Relaxed structures from a DFT study of Si(nPr)Cl3 adsorbed on hydroxylated anatase TiO2(001), with 4.7 terminal OH per nm²

They can include metastable forms and reference structures, such as a clean host or a free molecule. Learned potentials proposed many of the starting structures, and made any amorphous part.

A slab (C3Cl3H19O78SiTi36), relaxed in r2SCAN+rVV10 with the first 63 atoms held:
140
Lattice="11.3252 0 0 0 11.3252 0 0 0 33" pbc="T T F"
H 8.209 0.358 5
H 1.219 0.565 5.51
H 5.074 3.08 5.616
O 7.602 0.597 5.709
H 11.316 2.146 5.725
O 0.296 0.587 5.818
O 3.492 0.589 5.821
H 3.692 1.567 5.768
H 7.426 2.144 5.76
O 11.254 3.138 5.788
O 4.137 3.077 5.883
O 7.269 3.125 5.881
O 0.017 5.879 6.621
O 3.733 5.895 6.627
O 7.56 5.909 6.598
O 11.28 9.149 6.622
O 3.805 9.166 6.598
O 7.571 9.197 6.658
Ti 11.31 4.165 7.205
Ti 3.755 10.856 7.22
Ti 7.536 10.867 7.233
Ti 3.772 4.221 7.28
Ti 7.527 4.213 7.252
Ti 11.322 10.812 7.269
Ti -0.001 7.499 7.414
Ti 3.772 7.538 7.405
Ti 7.549 7.511 7.417
O 9.453 11.131 7.65
O 5.666 11.151 7.643
O 1.909 3.917 7.657
O 9.411 4.004 7.693
O 5.644 4.198 7.778
O 5.663 7.532 7.775
O 9.434 7.519 7.785
O 1.884 7.566 7.78
O 1.871 10.9 7.752
O 3.765 3.738 9.233
O 7.541 3.722 9.218
O 11.323 3.737 9.187
O 7.551 11.246 9.197
O 11.315 11.25 9.237
O 3.781 11.277 9.204
O 3.774 7.502 9.328
O 7.546 7.479 9.333
O 11.324 7.494 9.337
Ti 1.874 3.714 9.639
Ti 9.431 3.734 9.633
Ti 5.655 11.305 9.639
Ti 9.438 11.298 9.65
Ti 5.659 3.75 9.663
Ti 1.887 7.501 9.727
Ti 5.658 7.518 9.728
Ti 9.437 7.51 9.728
Ti 1.89 11.271 9.658
O 1.877 1.839 10.058
O 5.665 1.846 10.059
O 9.434 1.844 10.06
O 1.883 5.615 10.093
O 5.657 5.631 10.125
O 9.435 5.617 10.103
O 1.894 9.389 10.119
O 5.66 9.404 10.093
O 9.427 9.398 10.096
O 5.641 11.276 11.599
O 1.924 3.742 11.653
O 5.665 3.731 11.696
O 9.391 3.748 11.669
O 1.903 7.495 11.678
O 5.663 7.52 11.701
O 9.4 7.503 11.669
O 1.847 11.285 11.675
O 9.46 11.289 11.652
Ti 5.649 9.415 12.041
Ti 9.439 9.42 12.035
Ti 5.653 1.82 12.074
Ti 1.866 1.869 12.096
Ti 9.447 1.88 12.093
Ti 1.935 5.606 12.086
Ti 5.679 5.588 12.117
Ti 9.398 5.619 12.104
Ti 1.835 9.409 12.052
O 11.317 1.928 12.435
O 11.305 9.315 12.432
O 3.744 9.43 12.448
O 7.539 9.429 12.443
O 3.772 1.824 12.503
O 7.538 1.8 12.482
O 0.011 5.598 12.532
O 3.791 5.644 12.538
O 7.55 5.627 12.582
O 5.663 1.393 13.961
O 1.833 9.256 14.03
O 9.44 9.262 13.988
O 5.642 9.452 13.998
O 9.392 1.783 14.058
O 1.904 1.862 14.06
O 1.893 5.847 14.058
O 5.655 5.772 14.114
O 9.476 5.962 14.06
Ti 3.745 9.413 14.341
Ti 7.549 1.389 14.444
Ti 0.016 5.712 14.429
Ti 7.538 9.386 14.359
Ti 11.287 9.464 14.401
O 0.03 11.23 14.449
Ti 3.78 1.43 14.476
Ti 0.011 1.71 14.505
Ti 3.813 6.066 14.509
Ti 7.569 6.061 14.573
O 11.139 3.839 14.717
O 3.799 7.74 15.114
O 7.644 11.043 15.103
O 3.643 11.058 15.097
O 7.486 7.762 15.169
O 0.015 7.543 15.336
H 10.966 3.734 15.671
O 7.153 2.51 15.849
O 4.12 2.476 15.876
H 3.96 3.459 15.973
H 7.546 4.027 16.017
O 3.652 4.991 15.993
O 7.673 5.018 15.974
H 6.205 2.5 16.089
O 11.29 1.862 16.326
H 2.793 5.046 16.453
Cl 10.794 9.831 16.821
H 11.232 1.108 16.924
Cl 0.632 5.335 16.952
Si 0.115 7.641 16.995
H 2.288 9.903 17.042
H 2.476 7.37 17.22
C 1.766 7.95 17.818
H 4.402 8.779 17.815
C 2.321 9.362 17.993
Cl 9.762 7.2 18.094
C 3.757 9.332 18.502
H 4.157 10.342 18.604
H 1.691 9.935 18.678
H 1.713 7.435 18.785
H 3.819 8.842 19.476

A slab (C3Cl3H19O78SiTi36), relaxed in r2SCAN+rVV10 with the first 63 atoms held:
140
Lattice="11.3252 0 0 0 11.3252 0 0 0 33" pbc="T T F"
H 8.209 0.358 5
H 1.219 0.565 5.51
H 5.074 3.08 5.616
O 7.602 0.597 5.709
H 11.316 2.146 5.725
O 0.296 0.587 5.818
O 3.492 0.589 5.821
H 3.692 1.567 5.768
H 7.426 2.144 5.76
O 11.254 3.138 5.788
O 4.137 3.077 5.883
O 7.269 3.125 5.881
O 0.017 5.879 6.621
O 3.733 5.895 6.627
O 7.56 5.909 6.598
O 11.28 9.149 6.622
O 3.805 9.166 6.598
O 7.571 9.197 6.658
Ti 11.31 4.165 7.205
Ti 3.755 10.856 7.22
Ti 7.536 10.867 7.233
Ti 3.772 4.221 7.28
Ti 7.527 4.213 7.252
Ti 11.322 10.812 7.269
Ti -0.001 7.499 7.414
Ti 3.772 7.538 7.405
Ti 7.549 7.511 7.417
O 9.453 11.131 7.65
O 5.666 11.151 7.643
O 1.909 3.917 7.657
O 9.411 4.004 7.693
O 5.644 4.198 7.778
O 5.663 7.532 7.775
O 9.434 7.519 7.785
O 1.884 7.566 7.78
O 1.871 10.9 7.752
O 3.765 3.738 9.233
O 7.541 3.722 9.218
O 11.323 3.737 9.187
O 7.551 11.246 9.197
O 11.315 11.25 9.237
O 3.781 11.277 9.204
O 3.774 7.502 9.328
O 7.546 7.479 9.333
O 11.324 7.494 9.337
Ti 1.874 3.714 9.639
Ti 9.431 3.734 9.633
Ti 5.655 11.305 9.639
Ti 9.438 11.298 9.65
Ti 5.659 3.75 9.663
Ti 1.887 7.501 9.727
Ti 5.658 7.518 9.728
Ti 9.437 7.51 9.728
Ti 1.89 11.271 9.658
O 1.877 1.839 10.058
O 5.665 1.846 10.059
O 9.434 1.844 10.06
O 1.883 5.615 10.093
O 5.657 5.631 10.125
O 9.435 5.617 10.103
O 1.894 9.389 10.119
O 5.66 9.404 10.093
O 9.427 9.398 10.096
O 5.661 11.278 11.602
O 1.911 3.742 11.66
O 5.668 3.731 11.697
O 9.373 3.747 11.66
O 1.924 7.496 11.674
O 5.646 7.522 11.7
O 9.403 7.501 11.674
O 1.851 11.285 11.665
O 9.47 11.287 11.658
Ti 1.859 9.412 12.047
Ti 5.667 9.416 12.042
Ti 9.477 9.413 12.044
Ti 5.658 1.824 12.074
Ti 1.865 1.864 12.096
Ti 9.45 1.881 12.082
Ti 1.921 5.611 12.093
Ti 5.65 5.591 12.121
Ti 9.369 5.612 12.095
O 11.309 1.929 12.424
O 0.005 9.304 12.434
O 7.567 9.419 12.447
O 3.771 9.453 12.45
O 3.779 1.83 12.497
O 7.546 1.787 12.484
O 11.311 5.607 12.52
O 3.766 5.62 12.561
O 7.524 5.642 12.57
O 5.671 1.423 13.971
O 1.901 1.743 14.033
O 9.477 9.234 14.019
O 1.868 9.284 14.004
O 5.67 9.445 14.002
O 9.391 1.893 14.07
O 5.629 5.799 14.104
O 9.441 5.849 14.063
O 1.863 5.933 14.065
Ti 3.771 9.432 14.349
Ti 7.569 9.385 14.347
Ti 7.555 1.411 14.445
Ti 11.302 5.704 14.409
Ti 0.014 9.465 14.424
O 11.233 11.231 14.427
Ti 3.774 1.432 14.467
Ti 11.304 1.704 14.494
Ti 3.769 6.091 14.538
Ti 7.523 6.057 14.568
O 0.175 3.826 14.679
O 3.808 7.753 15.125
O 3.69 11.061 15.114
O 7.687 11.055 15.074
O 7.514 7.756 15.173
O 11.316 7.531 15.334
H 0.415 3.716 15.617
O 4.04 2.523 15.843
O 7.151 2.51 15.871
H 3.844 3.485 16.012
H 7.51 4.037 16.032
O 7.582 5.034 15.99
H 6.202 2.511 16.096
O 3.63 5.057 16.057
O 0.07 1.86 16.313
H 3.162 5.434 16.816
Cl 0.477 9.86 16.801
H 0.164 1.094 16.891
Cl 10.884 5.331 16.959
Si 11.278 7.519 16.995
H 9.219 8.693 17.298
H 8.467 6.345 17.841
Cl 1.777 7.265 17.971
C 9.785 8.051 17.986
C 8.852 7.016 18.609
H 7.098 8.289 18.612
H 10.17 8.73 18.755
H 9.408 6.395 19.317
C 7.685 7.694 19.318
H 7.018 6.957 19.767
H 8.031 8.363 20.11

A slab (C3Cl3H19O78SiTi36), relaxed in r2SCAN+rVV10 with the first 63 atoms held:
140
Lattice="11.3252 0 0 0 11.3252 0 0 0 33" pbc="T T F"
H 8.209 0.358 5
H 1.219 0.565 5.51
H 5.074 3.08 5.616
O 7.602 0.597 5.709
H 11.316 2.146 5.725
O 0.296 0.587 5.818
O 3.492 0.589 5.821
H 3.692 1.567 5.768
H 7.426 2.144 5.76
O 11.254 3.138 5.788
O 4.137 3.077 5.883
O 7.269 3.125 5.881
O 0.017 5.879 6.621
O 3.733 5.895 6.627
O 7.56 5.909 6.598
O 11.28 9.149 6.622
O 3.805 9.166 6.598
O 7.571 9.197 6.658
Ti 11.31 4.165 7.205
Ti 3.755 10.856 7.22
Ti 7.536 10.867 7.233
Ti 3.772 4.221 7.28
Ti 7.527 4.213 7.252
Ti 11.322 10.812 7.269
Ti -0.001 7.499 7.414
Ti 3.772 7.538 7.405
Ti 7.549 7.511 7.417
O 9.453 11.131 7.65
O 5.666 11.151 7.643
O 1.909 3.917 7.657
O 9.411 4.004 7.693
O 5.644 4.198 7.778
O 5.663 7.532 7.775
O 9.434 7.519 7.785
O 1.884 7.566 7.78
O 1.871 10.9 7.752
O 3.765 3.738 9.233
O 7.541 3.722 9.218
O 11.323 3.737 9.187
O 7.551 11.246 9.197
O 11.315 11.25 9.237
O 3.781 11.277 9.204
O 3.774 7.502 9.328
O 7.546 7.479 9.333
O 11.324 7.494 9.337
Ti 1.874 3.714 9.639
Ti 9.431 3.734 9.633
Ti 5.655 11.305 9.639
Ti 9.438 11.298 9.65
Ti 5.659 3.75 9.663
Ti 1.887 7.501 9.727
Ti 5.658 7.518 9.728
Ti 9.437 7.51 9.728
Ti 1.89 11.271 9.658
O 1.877 1.839 10.058
O 5.665 1.846 10.059
O 9.434 1.844 10.06
O 1.883 5.615 10.093
O 5.657 5.631 10.125
O 9.435 5.617 10.103
O 1.894 9.389 10.119
O 5.66 9.404 10.093
O 9.427 9.398 10.096
O 5.642 11.276 11.599
O 1.929 3.742 11.652
O 5.663 3.731 11.696
O 9.388 3.749 11.668
O 1.906 7.494 11.679
O 5.665 7.52 11.7
O 9.397 7.503 11.669
O 1.844 11.286 11.675
O 9.463 11.29 11.653
Ti 5.65 9.414 12.043
Ti 9.445 9.419 12.037
Ti 5.651 1.819 12.074
Ti 1.865 1.868 12.096
Ti 9.446 1.88 12.092
Ti 1.943 5.605 12.084
Ti 5.678 5.588 12.116
Ti 9.391 5.62 12.101
Ti 1.833 9.408 12.053
O 11.316 1.937 12.432
O 11.306 9.309 12.431
O 3.745 9.431 12.449
O 7.542 9.43 12.445
O 3.771 1.819 12.504
O 7.536 1.799 12.48
O 0.011 5.6 12.525
O 3.794 5.647 12.537
O 7.548 5.626 12.58
O 5.661 1.392 13.962
O 1.833 9.263 14.029
O 9.445 9.259 13.994
O 5.643 9.45 13.999
O 9.389 1.794 14.056
O 1.902 1.862 14.06
O 1.896 5.829 14.058
O 5.655 5.772 14.114
O 9.474 5.957 14.057
Ti 3.745 9.412 14.342
Ti 7.548 1.391 14.443
Ti 0.017 5.708 14.409
Ti 7.541 9.386 14.359
Ti 11.29 9.474 14.412
O 0.018 11.239 14.424
Ti 3.777 1.425 14.479
Ti 0.008 1.717 14.502
Ti 3.814 6.066 14.513
Ti 7.568 6.061 14.574
O 11.141 3.843 14.726
O 3.79 7.737 15.115
O 7.647 11.045 15.099
O 3.639 11.053 15.104
O 7.488 7.761 15.168
O 0.032 7.525 15.326
H 10.961 3.742 15.678
O 7.151 2.511 15.849
O 4.114 2.474 15.874
H 3.958 3.458 15.974
H 7.546 4.027 16.017
O 3.66 4.991 16
O 7.675 5.018 15.976
H 6.205 2.5 16.091
O 11.287 1.856 16.322
H 2.805 5.051 16.463
Cl 10.892 9.856 16.822
H 11.226 1.096 16.912
Cl 0.644 5.327 16.987
Si 0.15 7.584 16.98
H 2.1 8.984 17.426
H 2.503 7.283 17.604
C 1.746 8.035 17.838
Cl 9.764 7.227 18.054
C 1.582 8.16 19.356
H 0.808 8.9 19.582
H 3.246 9.517 19.651
H 1.225 7.21 19.766
H 3.667 7.815 19.838
C 2.889 8.557 20.029
H 2.767 8.646 21.11

A slab (C3Cl3H19O78SiTi36), relaxed in r2SCAN+rVV10 with the first 63 atoms held:
140
Lattice="11.3252 0 0 0 11.3252 0 0 0 33" pbc="T T F"
H 8.209 0.358 5
H 1.219 0.565 5.51
H 5.074 3.08 5.616
O 7.602 0.597 5.709
H 11.316 2.146 5.725
O 0.296 0.587 5.818
O 3.492 0.589 5.821
H 3.692 1.567 5.768
H 7.426 2.144 5.76
O 11.254 3.138 5.788
O 4.137 3.077 5.883
O 7.269 3.125 5.881
O 0.017 5.879 6.621
O 3.733 5.895 6.627
O 7.56 5.909 6.598
O 11.28 9.149 6.622
O 3.805 9.166 6.598
O 7.571 9.197 6.658
Ti 11.31 4.165 7.205
Ti 3.755 10.856 7.22
Ti 7.536 10.867 7.233
Ti 3.772 4.221 7.28
Ti 7.527 4.213 7.252
Ti 11.322 10.812 7.269
Ti -0.001 7.499 7.414
Ti 3.772 7.538 7.405
Ti 7.549 7.511 7.417
O 9.453 11.131 7.65
O 5.666 11.151 7.643
O 1.909 3.917 7.657
O 9.411 4.004 7.693
O 5.644 4.198 7.778
O 5.663 7.532 7.775
O 9.434 7.519 7.785
O 1.884 7.566 7.78
O 1.871 10.9 7.752
O 3.765 3.738 9.233
O 7.541 3.722 9.218
O 11.323 3.737 9.187
O 7.551 11.246 9.197
O 11.315 11.25 9.237
O 3.781 11.277 9.204
O 3.774 7.502 9.328
O 7.546 7.479 9.333
O 11.324 7.494 9.337
Ti 1.874 3.714 9.639
Ti 9.431 3.734 9.633
Ti 5.655 11.305 9.639
Ti 9.438 11.298 9.65
Ti 5.659 3.75 9.663
Ti 1.887 7.501 9.727
Ti 5.658 7.518 9.728
Ti 9.437 7.51 9.728
Ti 1.89 11.271 9.658
O 1.877 1.839 10.058
O 5.665 1.846 10.059
O 9.434 1.844 10.06
O 1.883 5.615 10.093
O 5.657 5.631 10.125
O 9.435 5.617 10.103
O 1.894 9.389 10.119
O 5.66 9.404 10.093
O 9.427 9.398 10.096
O 5.647 11.287 11.605
O 9.438 11.295 11.638
O 1.875 3.721 11.67
O 5.668 3.721 11.694
O 9.428 3.724 11.678
O 1.885 7.511 11.672
O 5.661 7.518 11.699
O 9.426 7.508 11.687
O 1.883 11.294 11.656
Ti 1.882 9.412 12.041
Ti 5.655 9.409 12.033
Ti 9.425 9.414 12.028
Ti 5.654 1.828 12.081
Ti 1.886 1.86 12.102
Ti 9.43 1.865 12.095
Ti 1.883 5.61 12.095
Ti 5.669 5.588 12.125
Ti 9.432 5.601 12.127
O 3.768 9.412 12.438
O 7.541 9.413 12.428
O 11.318 9.383 12.427
O 3.764 1.84 12.53
O 7.553 1.812 12.51
O 11.316 1.812 12.541
O 3.78 5.618 12.527
O 11.323 5.592 12.537
O 7.542 5.617 12.576
O 5.667 1.433 13.976
O 1.899 6.016 13.99
O 1.875 9.432 13.994
O 9.43 9.417 13.973
O 5.657 9.476 13.984
O 1.882 1.71 14.088
O 9.416 1.712 14.095
O 5.632 5.784 14.116
O 9.453 5.863 14.069
Ti 11.309 9.395 14.34
Ti 3.768 9.434 14.357
Ti 7.542 9.406 14.353
Ti 0.006 1.436 14.507
Ti 3.79 1.417 14.511
Ti 7.543 1.391 14.479
Ti 0.014 6.073 14.507
Ti 3.773 6.098 14.482
Ti 7.557 6.054 14.561
O 0 7.777 15.126
O 3.8 7.779 15.115
O 7.522 7.772 15.125
O 7.589 11.058 15.138
O 11.296 11.093 15.091
O 3.723 11.064 15.169
O 4.07 2.496 15.895
O 7.179 2.519 15.887
O 0.251 5.014 15.905
O 3.423 4.973 15.906
O 11.316 2.471 16.037
H 3.854 3.473 15.966
H 0.12 4.029 16.018
O 7.616 5.058 16.003
H 7.537 4.067 16.053
H 6.24 2.514 16.151
H 2.486 4.975 16.17
H 10.723 2.18 16.749
H 0.948 10.981 17.293
Cl 9.534 9.126 17.512
H 3.147 0.891 17.843
Cl 9.259 1.042 18.102
C 0.778 10.858 18.368
H 1.235 9.9 18.647
Si 10.29 10.66 18.628
H 0.969 1.63 18.85
C 2.93 0.744 18.902
C 1.428 0.682 19.147
H 3.415 11.143 19.219
H 3.385 1.568 19.453
H 1.227 0.562 20.216
Cl 9.861 10.296 20.586
